Relaxed structures from a DFT study of gaseous ZrF4(thf); name: tetrafluoro(tetrahydrofuran)zirconium

They can include metastable forms and fragments. An ion may have rearranged or come apart. Learned potentials proposed many of the starting structures.

The neutral form of ZrF4(thf) (4 C, 4 F, 8 H, 1 O and 1 Zr atoms, singlet), relaxed in ωB97X-D3(BJ):
18
pbc="F F F"
Zr -2.33 -1.193 -0.273
F -1.39 -2.336 -1.502
F -2.928 0.559 -0.799
F -4.022 -2.089 -0.246
F -1.817 -1.39 1.571
C 1.882 0.121 0.482
C 1.353 1.502 0.083
C -0.15 1.28 0.098
O -0.313 -0.082 -0.376
C 0.931 -0.824 -0.243
H 1.802 -0.017 1.572
H 2.929 -0.046 0.192
H 1.661 2.302 0.772
H 1.69 1.772 -0.931
H -0.566 1.346 1.117
H -0.726 1.931 -0.572
H 0.725 -1.751 0.312
H 1.267 -1.083 -1.258

The cation of ZrF4(thf) (4 C, 4 F, 8 H, 1 O and 1 Zr atoms, charge +1, doublet), relaxed in ωB97X-D3(BJ):
18
pbc="F F F"
Zr 2.72 -1.913 0.047
F 1.548 -0.836 -1.043
F 2.013 -1.445 1.76
F 2.45 -3.74 -0.323
F 4.505 -1.352 -0.153
C -1.533 -0.169 0.368
C -1.822 0.823 -0.768
C -0.473 1.499 -0.954
O 0.178 1.458 0.309
C -0.498 0.571 1.198
H -1.099 -1.103 -0.02
H -2.423 -0.423 0.959
H -2.163 0.336 -1.691
H -2.578 1.569 -0.474
H -0.418 2.544 -1.306
H 0.232 0.911 -1.594
H 0.289 0.001 1.729
H -0.929 1.27 1.956

The anion of ZrF4(thf) (4 C, 4 F, 8 H, 1 O and 1 Zr atoms, charge -1, doublet), relaxed in ωB97X-D3(BJ):
18
pbc="F F F"
Zr -2.356 -0.897 0.352
F -0.622 -1.725 1.028
F -2.244 -1.777 -1.442
F -4.27 -1.313 0.675
F -2.276 0.635 1.654
C 1.729 -0.337 -0.179
C 1.262 0.742 0.822
C 0.143 1.458 0.066
O -0.46 0.431 -0.722
C 0.613 -0.364 -1.242
H 1.814 -1.313 0.317
H 2.7 -0.083 -0.635
H 0.837 0.265 1.715
H 2.067 1.431 1.127
H -0.639 1.879 0.71
H 0.544 2.242 -0.61
H 0.205 -1.363 -1.443
H 0.951 0.09 -2.193

The neutral form of ZrF3(thf) (4 C, 3 F, 8 H, 1 O and 1 Zr atoms, doublet), relaxed in ωB97X-D3(BJ):
17
pbc="F F F"
Zr 1.501 1.914 1.432
F 1.359 2.843 -0.274
F 1.818 3.265 2.768
F 2.277 0.27 2.127
C -0.943 -1.6 -0.25
C -0.88 -0.699 -1.486
C -0.583 0.66 -0.873
O 0.278 0.361 0.259
C 0.172 -1.045 0.628
H -0.793 -2.665 -0.477
H -1.919 -1.494 0.251
H -0.056 -1.007 -2.151
H -1.811 -0.696 -2.072
H -1.495 1.149 -0.492
H -0.043 1.359 -1.523
H -0.029 -1.103 1.706
H 1.148 -1.511 0.429

The cation of ZrF3(thf) (4 C, 3 F, 8 H, 1 O and 1 Zr atoms, charge +1, singlet), relaxed in ωB97X-D3(BJ):
17
pbc="F F F"
Zr 2.307 -1.278 -0.338
F 2.359 -1.745 -2.15
F 3.617 -0.036 0.165
F 2.15 -2.773 0.778
C -1.813 0.211 -0.132
C -1.096 1.383 0.547
C 0.337 1.232 0.076
O 0.506 -0.25 -0.053
C -0.825 -0.93 0.013
H -2.002 0.426 -1.195
H -2.773 -0.034 0.343
H -1.154 1.3 1.644
H -1.507 2.359 0.256
H 0.511 1.652 -0.925
H 1.104 1.581 0.781
H -0.851 -1.67 -0.8
H -0.87 -1.428 0.992

The anion of ZrF3(thf) (4 C, 3 F, 8 H, 1 O and 1 Zr atoms, charge -1, singlet), relaxed in ωB97X-D3(BJ):
17
pbc="F F F"
Zr 2.283 0.317 1.419
F 2.21 1.965 0.295
F 1.403 -1.139 2.459
F 4.156 0.208 1.963
C -1.001 -1.141 -0.8
C -0.723 0.187 -1.545
C -0.48 1.195 -0.416
O -0.026 0.398 0.685
C -0.862 -0.767 0.682
H -0.248 -1.897 -1.067
H -1.999 -1.554 -1.02
H 0.181 0.099 -2.165
H -1.558 0.499 -2.193
H -1.419 1.697 -0.112
H 0.296 1.941 -0.619
H -1.839 -0.489 1.122
H -0.374 -1.52 1.31
